Relaxed point defects in Bi4Te3Se3 (R3m)

Each is one defect in a periodic cell, named by the atoms that it adds and removes. Nearby atoms may have rearranged, and its site needn't be the most stable one. Unless it was free, the lattice is the bulk crystal's, which may come from another functional.

Sn in place of one Bi atom (Bi63Se48SnTe48, charge -1), relaxed in r2SCAN+rVV10:
160
Lattice="-17.0548 0 0 -8.5274 -14.7699 0 -8.5274 4.9233 20.3108" pbc="T T T"
Bi -17.054 -14.753 0.026
Bi -23.446 -11.066 0.046
Bi -19.182 -11.075 0.033
Bi -14.929 -11.073 0.034
Bi -10.664 -11.067 0.045
Bi -21.305 -7.39 0.027
Bi -17.059 -7.39 0.034
Bi -12.81 -7.393 0.027
Bi -19.195 -3.698 0.045
Bi -14.92 -3.701 0.046
Bi -17.056 0.001 0.047
Bi -12.783 -0.002 0.046
Bi -4.275 0 0.044
Bi -8.528 -7.375 0.054
Bi -10.654 -3.697 0.055
Bi -6.406 -3.696 0.055
Te -23.448 -13.539 1.817
Te -19.182 -13.537 1.815
Te -14.927 -13.536 1.816
Te -10.663 -13.537 1.817
Te -21.311 -9.844 1.816
Te -17.055 -9.847 1.815
Te -12.799 -9.846 1.817
Te -8.53 -9.849 1.821
Te -19.184 -6.16 1.817
Te -14.927 -6.162 1.816
Te -10.659 -6.156 1.824
Te -6.399 -6.155 1.824
Te -17.057 -2.464 1.817
Te -12.796 -2.463 1.823
Te -8.53 -2.464 1.824
Te -4.263 -2.46 1.821
Se -25.585 -12.306 4.733
Se -21.322 -12.306 4.735
Se -17.057 -12.307 4.732
Se -12.793 -12.307 4.735
Se -23.454 -8.613 4.732
Se -19.19 -8.613 4.732
Se -14.925 -8.612 4.732
Se -10.661 -8.613 4.732
Se -21.323 -4.921 4.731
Se -17.058 -4.92 4.735
Se -12.793 -4.921 4.732
Se -8.531 -4.921 4.732
Se -19.189 -1.229 4.733
Se -14.926 -1.228 4.733
Se -10.663 -1.229 4.732
Se -6.399 -1.23 4.732
Bi -23.451 -11.074 6.23
Bi -19.185 -11.074 6.231
Bi -14.925 -11.074 6.231
Bi -10.659 -11.074 6.23
Bi -21.32 -7.382 6.228
Bi -17.055 -7.384 6.231
Bi -12.79 -7.382 6.228
Bi -8.528 -7.38 6.228
Bi -19.188 -3.691 6.229
Bi -14.922 -3.69 6.229
Bi -10.658 -3.691 6.228
Bi -6.398 -3.691 6.228
Bi -17.055 0.002 6.229
Bi -12.791 0.002 6.23
Bi -8.528 0.001 6.228
Bi -4.265 0.001 6.229
Se -25.58 -9.846 8.096
Se -21.317 -9.846 8.093
Se -17.051 -9.846 8.09
Se -12.788 -9.847 8.093
Se -23.448 -6.155 8.096
Se -19.185 -6.153 8.092
Se -14.92 -6.153 8.092
Se -10.658 -6.154 8.096
Se -21.318 -2.462 8.095
Se -17.053 -2.461 8.094
Se -12.789 -2.462 8.095
Se -8.526 -2.461 8.096
Se -19.184 1.23 8.094
Se -14.922 1.23 8.094
Se -10.658 1.231 8.092
Se -6.393 1.23 8.092
Bi -25.581 -12.308 9.97
Bi -21.316 -12.309 9.97
Bi -17.053 -12.312 9.973
Bi -12.791 -12.308 9.97
Bi -23.448 -8.614 9.976
Bi -19.188 -8.615 9.973
Bi -14.917 -8.614 9.974
Bi -10.659 -8.613 9.977
Bi -21.319 -4.926 9.976
Bi -17.053 -4.926 9.97
Bi -12.788 -4.926 9.976
Bi -8.526 -4.924 9.976
Bi -19.187 -1.233 9.97
Bi -14.92 -1.233 9.97
Bi -10.656 -1.232 9.975
Bi -6.397 -1.233 9.976
Te -27.711 -11.08 11.757
Te -23.445 -11.08 11.758
Te -19.183 -11.08 11.757
Te -14.919 -11.079 11.757
Te -25.577 -7.386 11.763
Te -21.314 -7.387 11.763
Te -17.05 -7.387 11.757
Te -12.786 -7.385 11.766
Te -23.448 -3.695 11.763
Te -19.182 -3.695 11.758
Te -14.919 -3.695 11.758
Te -10.654 -3.695 11.761
Te -21.315 -0.001 11.757
Te -17.051 -0.002 11.756
Te -12.787 -0.001 11.758
Te -8.525 -0.002 11.764
Te -29.848 -9.844 14.849
Te -25.588 -9.836 14.84
Te -21.333 -9.841 14.85
Te -27.702 -6.143 14.837
Te -23.473 -6.143 14.836
Te -14.929 -6.147 14.849
Te -25.591 -2.473 14.836
Te -21.332 -2.46 14.841
Te -17.062 -2.456 14.849
Te -12.79 -2.463 14.839
Te -23.454 1.23 14.849
Te -19.193 1.234 14.849
Te -14.931 1.235 14.848
Te -10.669 1.23 14.848
Te -17.063 -9.841 14.85
Te -19.197 -6.144 14.85
Bi -27.707 -8.579 16.616
Bi -23.468 -8.576 16.614
Bi -19.199 -8.61 16.628
Bi -14.922 -8.612 16.628
Sn -25.586 -4.92 16.645
Bi -21.362 -4.93 16.615
Bi -17.06 -4.921 16.636
Bi -12.759 -4.932 16.613
Bi -23.482 -1.257 16.613
Bi -10.639 -1.258 16.616
Bi -19.201 -1.234 16.639
Bi -14.918 -1.235 16.638
Bi -21.323 2.463 16.635
Bi -17.06 2.473 16.638
Bi -12.796 2.464 16.634
Bi -8.534 2.456 16.627
Se -29.846 -7.383 18.476
Se -25.587 -7.413 18.502
Se -21.324 -7.381 18.475
Se -17.057 -7.383 18.478
Se -27.741 -3.677 18.502
Se -23.434 -3.68 18.501
Se -19.187 -3.688 18.479
Se -14.928 -3.688 18.48
Se -25.586 -0.002 18.475
Se -21.318 0.002 18.48
Se -17.057 0.001 18.476
Se -12.799 0.004 18.48
Se -23.453 3.693 18.478
Se -19.189 3.688 18.48
Se -14.927 3.688 18.48
Se -10.661 3.694 18.477

Sn in place of one Bi atom (Bi63Se48SnTe48, charge +1), relaxed in r2SCAN+rVV10:
160
Lattice="-17.0548 0 0 -8.5274 -14.7699 0 -8.5274 4.9233 20.3108" pbc="T T T"
Bi -8.538 -7.399 0.019
Bi -10.687 -3.679 0.018
Bi -6.389 -3.68 0.019
Bi -23.456 -11.078 0.066
Bi -19.199 -11.073 0.094
Bi -14.928 -11.069 0.084
Bi -10.667 -11.079 0.062
Bi -21.327 -7.38 0.072
Bi -17.057 -7.378 0.085
Bi -12.795 -7.378 0.073
Bi -19.186 -3.684 0.062
Bi -14.937 -3.685 0.064
Bi -17.061 0.006 0.07
Bi -12.805 0.01 0.065
Bi -8.536 0.002 0.074
Bi -4.266 0.012 0.059
Te -23.459 -13.532 1.844
Te -19.199 -13.54 1.846
Te -14.932 -13.539 1.84
Te -10.668 -13.532 1.84
Te -21.336 -9.836 1.848
Te -12.792 -9.835 1.842
Te -8.538 -9.832 1.828
Te -6.401 -6.151 1.797
Te -19.2 -6.144 1.838
Te -14.921 -6.143 1.844
Te -10.675 -6.15 1.8
Te -17.064 -2.454 1.843
Te -12.792 -2.457 1.829
Te -4.284 -2.458 1.823
Te -8.537 -2.448 1.797
Te -17.062 -9.839 1.855
Se -25.582 -12.303 4.733
Se -21.312 -12.303 4.734
Se -17.055 -12.305 4.738
Se -12.798 -12.302 4.734
Se -23.447 -8.613 4.734
Se -19.185 -8.615 4.738
Se -14.924 -8.615 4.738
Se -10.66 -8.613 4.733
Se -21.318 -4.924 4.734
Se -17.054 -4.93 4.734
Se -12.789 -4.923 4.733
Se -8.527 -4.922 4.726
Se -19.189 -1.231 4.733
Se -14.918 -1.232 4.732
Se -10.656 -1.229 4.734
Se -6.397 -1.228 4.733
Bi -23.447 -11.075 6.23
Bi -19.186 -11.075 6.236
Bi -14.923 -11.074 6.235
Bi -10.66 -11.075 6.23
Bi -21.315 -7.383 6.234
Bi -17.053 -7.384 6.235
Bi -12.79 -7.383 6.233
Bi -8.525 -7.385 6.228
Bi -19.185 -3.693 6.23
Bi -14.921 -3.693 6.229
Bi -10.659 -3.689 6.229
Bi -6.392 -3.689 6.229
Bi -17.053 0.001 6.227
Bi -12.788 0.004 6.229
Bi -8.526 0.004 6.234
Bi -4.265 0.004 6.23
Se -25.58 -9.844 8.088
Se -21.312 -9.843 8.097
Se -17.055 -9.847 8.119
Se -12.794 -9.843 8.096
Se -23.45 -6.151 8.09
Se -19.184 -6.156 8.097
Se -14.922 -6.158 8.097
Se -10.655 -6.152 8.09
Se -21.318 -2.462 8.089
Se -17.053 -2.463 8.09
Se -12.788 -2.461 8.088
Se -8.525 -2.463 8.091
Se -19.186 1.233 8.09
Se -14.919 1.233 8.09
Se -10.653 1.234 8.097
Se -6.396 1.234 8.096
Bi -25.582 -12.309 9.967
Bi -21.317 -12.308 9.969
Bi -17.051 -12.31 9.983
Bi -12.791 -12.308 9.969
Bi -23.45 -8.615 9.969
Bi -19.187 -8.613 9.985
Bi -14.919 -8.614 9.987
Bi -10.657 -8.615 9.967
Bi -21.32 -4.925 9.969
Bi -17.055 -4.924 9.97
Bi -12.789 -4.923 9.967
Bi -8.527 -4.924 9.968
Bi -19.187 -1.232 9.967
Bi -14.922 -1.231 9.967
Bi -10.658 -1.233 9.968
Bi -6.397 -1.233 9.968
Te -27.713 -11.075 11.746
Te -23.451 -11.076 11.746
Te -25.583 -7.385 11.746
Te -23.449 -3.69 11.746
Te -19.188 -3.69 11.747
Te -14.922 -3.69 11.746
Te -10.661 -3.69 11.747
Te -21.319 0.001 11.748
Te -17.054 0.001 11.745
Te -12.792 0.001 11.746
Te -19.188 -11.079 11.757
Te -14.919 -11.078 11.762
Te -21.336 -7.374 11.763
Te -17.054 -7.378 11.762
Te -12.773 -7.372 11.758
Te -8.528 -0.019 11.759
Te -29.851 -9.832 14.847
Te -21.328 -9.832 14.85
Te -19.203 -6.155 14.847
Te -14.916 -6.156 14.847
Te -21.329 -2.458 14.847
Te -17.06 -2.464 14.837
Te -23.465 1.231 14.847
Te -19.199 1.238 14.839
Te -14.927 1.236 14.84
Te -25.591 -9.834 14.852
Te -17.061 -9.842 14.856
Te -12.792 -2.462 14.851
Te -10.656 1.227 14.85
Te -27.601 -6.084 14.975
Te -23.569 -6.083 14.966
Te -25.589 -2.587 14.968
Bi -27.727 -8.612 16.638
Bi -23.456 -8.611 16.636
Bi -19.193 -8.611 16.643
Bi -14.931 -8.612 16.644
Bi -21.318 -4.915 16.635
Bi -17.059 -4.922 16.625
Bi -12.803 -4.921 16.64
Bi -23.455 -1.221 16.634
Bi -19.192 -1.226 16.613
Bi -14.933 -1.227 16.617
Bi -10.665 -1.225 16.636
Bi -21.329 2.47 16.627
Bi -17.065 2.466 16.617
Bi -12.797 2.467 16.628
Bi -8.534 2.47 16.644
Sn -25.583 -4.917 16.76
Se -25.592 -7.211 18.422
Se -27.581 -3.771 18.426
Se -23.585 -3.761 18.423
Se -29.853 -7.38 18.495
Se -21.326 -7.378 18.492
Se -17.06 -7.38 18.487
Se -19.202 -3.691 18.479
Se -14.922 -3.692 18.481
Se -25.587 0.004 18.493
Se -21.334 -0.001 18.479
Se -17.063 0.005 18.471
Se -12.788 -0.001 18.479
Se -23.458 3.697 18.488
Se -19.194 3.707 18.48
Se -14.931 3.709 18.477
Se -10.665 3.699 18.487

Sn in place of one Bi atom (Bi63Se48SnTe48, atomic moments summing to 0.6 μB), relaxed in r2SCAN+rVV10:
160
Lattice="-17.0548 0 0 -8.5274 -14.7699 0 -8.5274 4.9233 20.3108" pbc="T T T"
Bi -12.799 -14.758 0.036
Bi -17.061 -14.743 0.022
Bi -23.456 -11.068 0.041
Bi -19.192 -11.068 0.044
Bi -14.932 -11.064 0.038
Bi -10.667 -11.067 0.038
Bi -21.31 -7.383 0.022
Bi -17.061 -7.38 0.037
Bi -12.813 -7.383 0.022
Bi -8.535 -7.376 0.03
Bi -19.193 -3.684 0.037
Bi -14.93 -3.686 0.039
Bi -10.669 -3.684 0.03
Bi -6.402 -3.683 0.029
Bi -17.061 0.008 0.04
Bi -12.796 0.008 0.04
Te -23.456 -13.533 1.815
Te -19.189 -13.536 1.814
Te -14.932 -13.533 1.81
Te -10.665 -13.531 1.814
Te -21.324 -9.834 1.813
Te -17.06 -9.839 1.818
Te -12.796 -9.833 1.811
Te -8.534 -9.835 1.812
Te -14.926 -6.151 1.811
Te -10.673 -6.151 1.798
Te -6.395 -6.152 1.796
Te -19.195 -6.149 1.809
Te -17.061 -2.456 1.815
Te -12.794 -2.458 1.814
Te -4.274 -2.456 1.81
Te -8.535 -2.445 1.795
Se -25.584 -12.304 4.731
Se -21.32 -12.305 4.732
Se -17.058 -12.306 4.732
Se -12.795 -12.304 4.732
Se -23.453 -8.611 4.73
Se -19.189 -8.613 4.731
Se -14.925 -8.612 4.731
Se -10.662 -8.611 4.731
Se -21.322 -4.921 4.73
Se -17.057 -4.922 4.732
Se -12.792 -4.921 4.73
Se -8.531 -4.92 4.725
Se -19.19 -1.228 4.731
Se -14.924 -1.228 4.731
Se -10.661 -1.229 4.73
Se -6.399 -1.229 4.73
Bi -23.45 -11.073 6.228
Bi -19.186 -11.074 6.229
Bi -14.924 -11.074 6.228
Bi -10.659 -11.074 6.227
Bi -21.319 -7.382 6.227
Bi -17.055 -7.384 6.229
Bi -12.791 -7.382 6.227
Bi -8.528 -7.381 6.226
Bi -19.188 -3.691 6.227
Bi -14.922 -3.691 6.227
Bi -10.659 -3.69 6.226
Bi -6.397 -3.69 6.225
Bi -17.055 0.002 6.227
Bi -12.79 0.002 6.227
Bi -8.527 0.002 6.227
Bi -4.265 0.002 6.227
Se -25.58 -9.845 8.091
Se -21.315 -9.845 8.092
Se -17.054 -9.846 8.1
Se -12.791 -9.845 8.092
Se -23.449 -6.153 8.091
Se -19.185 -6.154 8.092
Se -14.922 -6.155 8.092
Se -10.657 -6.153 8.091
Se -21.318 -2.462 8.091
Se -17.053 -2.461 8.091
Se -12.789 -2.461 8.091
Se -8.526 -2.462 8.091
Se -19.185 1.232 8.091
Se -14.921 1.232 8.091
Se -10.656 1.232 8.092
Se -6.395 1.232 8.092
Bi -25.581 -12.308 9.968
Bi -21.318 -12.308 9.968
Bi -17.052 -12.311 9.975
Bi -12.79 -12.308 9.968
Bi -23.45 -8.614 9.969
Bi -19.187 -8.613 9.975
Bi -14.917 -8.613 9.977
Bi -10.657 -8.614 9.968
Bi -21.319 -4.924 9.969
Bi -17.053 -4.923 9.968
Bi -12.788 -4.923 9.969
Bi -8.526 -4.923 9.969
Bi -19.186 -1.231 9.968
Bi -14.921 -1.231 9.968
Bi -10.657 -1.232 9.969
Bi -6.396 -1.232 9.969
Te -27.711 -11.078 11.753
Te -23.448 -11.078 11.753
Te -19.185 -11.079 11.756
Te -14.918 -11.079 11.757
Te -25.579 -7.386 11.753
Te -21.325 -7.381 11.761
Te -17.051 -7.384 11.757
Te -12.777 -7.38 11.761
Te -23.446 -3.693 11.753
Te -19.184 -3.693 11.753
Te -14.919 -3.693 11.753
Te -10.658 -3.693 11.754
Te -21.316 0 11.753
Te -17.052 -0.001 11.752
Te -12.788 -0.001 11.753
Te -8.525 -0.012 11.76
Te -29.852 -9.83 14.834
Te -25.592 -9.834 14.834
Te -21.333 -9.834 14.836
Te -17.063 -9.838 14.838
Te -19.2 -6.144 14.835
Te -14.926 -6.144 14.834
Te -21.33 -2.453 14.831
Te -17.064 -2.453 14.834
Te -12.798 -2.454 14.834
Te -23.463 1.238 14.834
Te -19.197 1.242 14.834
Te -14.932 1.24 14.835
Te -10.666 1.234 14.835
Te -27.663 -6.11 14.881
Te -23.514 -6.112 14.879
Te -25.59 -2.516 14.878
Bi -27.719 -8.595 16.617
Bi -23.463 -8.594 16.616
Bi -19.197 -8.606 16.621
Bi -14.93 -8.606 16.622
Sn -25.587 -4.917 16.649
Bi -21.336 -4.916 16.616
Bi -17.062 -4.916 16.619
Bi -12.788 -4.92 16.617
Bi -23.466 -1.229 16.615
Bi -19.197 -1.223 16.617
Bi -14.93 -1.224 16.619
Bi -10.657 -1.235 16.615
Bi -21.328 2.472 16.619
Bi -17.064 2.473 16.618
Bi -12.799 2.469 16.62
Bi -8.537 2.469 16.622
Se -29.853 -7.377 18.47
Se -21.325 -7.376 18.467
Se -17.062 -7.377 18.468
Se -25.591 -7.322 18.452
Se -27.679 -3.712 18.455
Se -23.497 -3.708 18.452
Se -19.196 -3.686 18.463
Se -14.926 -3.687 18.465
Se -25.589 0.008 18.468
Se -21.329 0.008 18.463
Se -17.062 0.009 18.462
Se -12.794 0.007 18.464
Se -23.457 3.7 18.467
Se -19.194 3.704 18.464
Se -14.929 3.706 18.463
Se -10.666 3.702 18.466

Sn in place of one Bi atom (Bi27Se21SnTe21, charge +1), loosely relaxed in HSE06:
70
Lattice="-8.5274 -7.3849 0 2.1319 -11.0774 0 0 -2.4616 20.3108" pbc="T T T"
Bi -6.384 -11.073 0.034
Bi 2.129 -11.08 0.026
Bi -2.128 -11.047 0.049
Bi -4.279 -7.37 0.031
Bi -2.152 -3.687 0.027
Bi -4.269 -14.764 0.054
Bi -0.022 -7.368 0.066
Te -6.411 -13.513 1.8
Te -2.112 -13.536 1.777
Te -0.043 -9.854 1.788
Te -4.27 -9.828 1.784
Te -6.437 -6.144 1.786
Te -2.164 -6.116 1.796
Te -0.016 -2.408 1.754
Se -6.388 -16.015 4.775
Se -4.244 -12.331 4.774
Se 0.019 -12.323 4.777
Se -6.383 -8.633 4.779
Se -2.113 -8.63 4.779
Se -4.254 -4.942 4.777
Se 0.014 -4.934 4.776
Bi -6.389 -18.466 6.25
Bi -4.258 -14.771 6.252
Bi -6.39 -11.082 6.256
Bi -2.125 -11.08 6.252
Bi -4.26 -7.387 6.255
Bi 0.004 -7.387 6.253
Bi -2.127 -3.698 6.251
Se -4.261 -17.251 8.105
Se -2.132 -13.55 8.099
Se -6.386 -13.544 8.107
Se -4.257 -9.861 8.095
Se -0.001 -9.844 8.104
Se -2.131 -6.157 8.096
Se 0.002 -2.469 8.094
Bi -6.392 -15.998 9.961
Bi -4.258 -12.307 9.971
Bi 0.003 -12.309 9.958
Bi -6.395 -8.615 9.972
Bi -2.13 -8.614 9.957
Bi -4.264 -4.921 9.964
Bi 0.003 -4.924 9.964
Te -6.409 -18.454 11.722
Te -4.273 -14.757 11.726
Te -6.406 -11.082 11.736
Te -2.13 -11.054 11.728
Te -4.285 -7.371 11.729
Te -0.013 -7.375 11.719
Te -2.145 -3.679 11.722
Te -2.123 -13.532 14.87
Te -4.246 -9.852 14.872
Te -2.14 -6.174 14.874
Te 0.017 -2.481 14.883
Te -4.362 -17.177 14.977
Te -6.396 -13.687 15.01
Te 0.112 -9.791 15.017
Bi -2.127 -15.994 16.625
Bi -4.265 -12.291 16.642
Bi -0.018 -12.317 16.639
Bi -6.395 -8.612 16.632
Bi -0.016 -4.916 16.637
Sn -6.391 -16.01 16.744
Bi -2.152 -8.607 16.66
Se -6.398 -18.267 18.403
Se -4.418 -14.86 18.388
Se 0.139 -7.48 18.408
Se -0.005 -14.778 18.467
Se -6.407 -11.056 18.467
Se -2.144 -11.081 18.488
Se -4.263 -7.374 18.48

Sn in place of one Bi atom (Bi27Se21SnTe21, atomic moments summing to 0.7 μB), relaxed in HSE06:
70
Lattice="-8.5274 -7.3849 0 2.1319 -11.0774 0 0 -2.4616 20.3108" pbc="T T T"
Bi -4.267 -14.754 0.013
Bi -6.4 -11.061 0.006
Bi -4.274 -7.368 0.013
Bi -0.013 -7.372 0.021
Te -0.024 -2.419 1.744
Te -6.413 -13.508 1.764
Te -2.136 -13.521 1.753
Te -4.278 -9.823 1.759
Te -0.031 -9.832 1.756
Te -6.427 -6.13 1.761
Te -2.155 -6.117 1.766
Se -6.384 -16.012 4.789
Se -4.249 -12.323 4.789
Se 0.014 -12.32 4.788
Se -6.383 -8.628 4.79
Se -2.117 -8.626 4.79
Se -4.254 -4.936 4.79
Se 0.013 -4.934 4.788
Bi -6.392 -18.463 6.26
Bi -4.261 -14.771 6.263
Bi -6.391 -11.079 6.263
Bi -2.128 -11.078 6.262
Bi -4.26 -7.386 6.261
Bi 0.004 -7.383 6.263
Bi -2.128 -3.694 6.261
Se -4.263 -17.241 8.115
Se -6.391 -13.541 8.116
Se -2.131 -13.543 8.11
Se -4.261 -9.854 8.11
Se 0.001 -9.845 8.113
Se -2.13 -6.155 8.11
Se 0.001 -2.464 8.109
Bi -6.392 -15.996 9.976
Bi -4.257 -12.304 9.984
Bi 0.002 -12.304 9.972
Bi -6.394 -8.611 9.984
Bi -2.129 -8.61 9.974
Bi -4.264 -4.919 9.977
Bi 0.004 -4.918 9.977
Te -6.41 -18.448 11.738
Te -4.276 -14.755 11.743
Te -6.404 -11.068 11.746
Te -2.137 -11.054 11.74
Te -4.279 -7.368 11.743
Te -0.013 -7.368 11.738
Te -2.145 -3.675 11.734
Te -4.304 -17.207 14.905
Te -6.394 -13.601 14.922
Te -2.13 -13.534 14.863
Te -4.251 -9.842 14.866
Te 0.053 -9.824 14.925
Te -2.136 -6.162 14.866
Te 0.009 -2.465 14.873
Bi -2.15 -15.988 16.617
Bi -4.28 -12.295 16.622
Bi -0.012 -12.293 16.623
Bi -6.403 -8.593 16.618
Bi -2.135 -8.607 16.633
Bi -0.007 -4.92 16.622
Sn -6.398 -16 16.651
Se -6.406 -18.391 18.437
Se -4.319 -14.786 18.434
Se 0.041 -7.402 18.442
Se -0.008 -14.762 18.453
Se -6.404 -11.058 18.452
Se -2.14 -11.065 18.459
Se -4.27 -7.37 18.454
Bi -2.15 -13.536 20.306
Bi 2.118 -13.509 20.299
Bi -2.122 -6.145 20.296

Sn in place of one Bi atom (Bi27Se21SnTe21, charge -1), relaxed in HSE06:
70
Lattice="-8.5274 -7.3849 0 2.1319 -11.0774 0 0 -2.4616 20.3108" pbc="T T T"
Bi -4.262 -14.762 0.013
Bi -6.406 -11.065 0.022
Bi 2.12 -11.056 0.003
Bi -4.264 -7.383 0.02
Bi 0.003 -7.391 0.015
Te -6.412 -13.524 1.77
Te -2.163 -13.515 1.777
Te -4.276 -9.827 1.772
Te -0.002 -9.823 1.773
Te -6.404 -6.131 1.772
Te -2.145 -6.143 1.768
Te -0.026 -2.461 1.78
Se -6.383 -16.013 4.789
Se -4.254 -12.32 4.791
Se 0.009 -12.321 4.79
Se -6.386 -8.63 4.789
Se -2.121 -8.628 4.79
Se -4.253 -4.935 4.791
Se 0.01 -4.938 4.789
Bi -6.394 -18.463 6.259
Bi -4.264 -14.774 6.264
Bi -6.392 -11.081 6.261
Bi -2.132 -11.08 6.263
Bi -4.26 -7.388 6.257
Bi 0.004 -7.384 6.263
Bi -2.129 -3.693 6.261
Se -4.265 -17.233 8.112
Se -6.397 -13.544 8.113
Se -2.132 -13.542 8.112
Se -4.265 -9.851 8.113
Se 0.001 -9.851 8.112
Se -2.13 -6.158 8.112
Se 0 -2.464 8.113
Bi -6.394 -15.996 9.983
Bi -4.258 -12.302 9.99
Bi 0.001 -12.3 9.981
Bi -6.394 -8.614 9.988
Bi -2.13 -8.608 9.987
Bi -4.266 -4.921 9.983
Bi 0.005 -4.92 9.983
Te -6.41 -18.446 11.748
Te -2.145 -3.678 11.741
Te -4.279 -14.757 11.751
Te -6.405 -11.061 11.753
Te -2.144 -11.059 11.75
Te -4.276 -7.37 11.75
Te -0.012 -7.37 11.752
Te -4.25 -17.251 14.862
Te -2.131 -13.559 14.883
Te -6.388 -13.543 14.868
Te -4.251 -9.855 14.889
Te 0.005 -9.864 14.86
Te -2.124 -6.162 14.884
Te 0.006 -2.469 14.885
Bi -2.169 -16.01 16.632
Bi -4.296 -12.324 16.626
Bi -0.003 -12.28 16.628
Bi -6.405 -8.584 16.627
Bi -2.109 -8.629 16.625
Bi 0.013 -4.942 16.631
Sn -6.401 -16.002 16.66
Se -6.404 -18.506 18.498
Se -0.004 -14.766 18.48
Se -4.239 -14.747 18.501
Se -6.398 -11.082 18.471
Se -2.126 -11.066 18.466
Se -4.274 -7.38 18.466
Se -0.028 -7.357 18.498
Bi -2.142 -13.563 20.303
Bi -2.113 -6.151 20.304
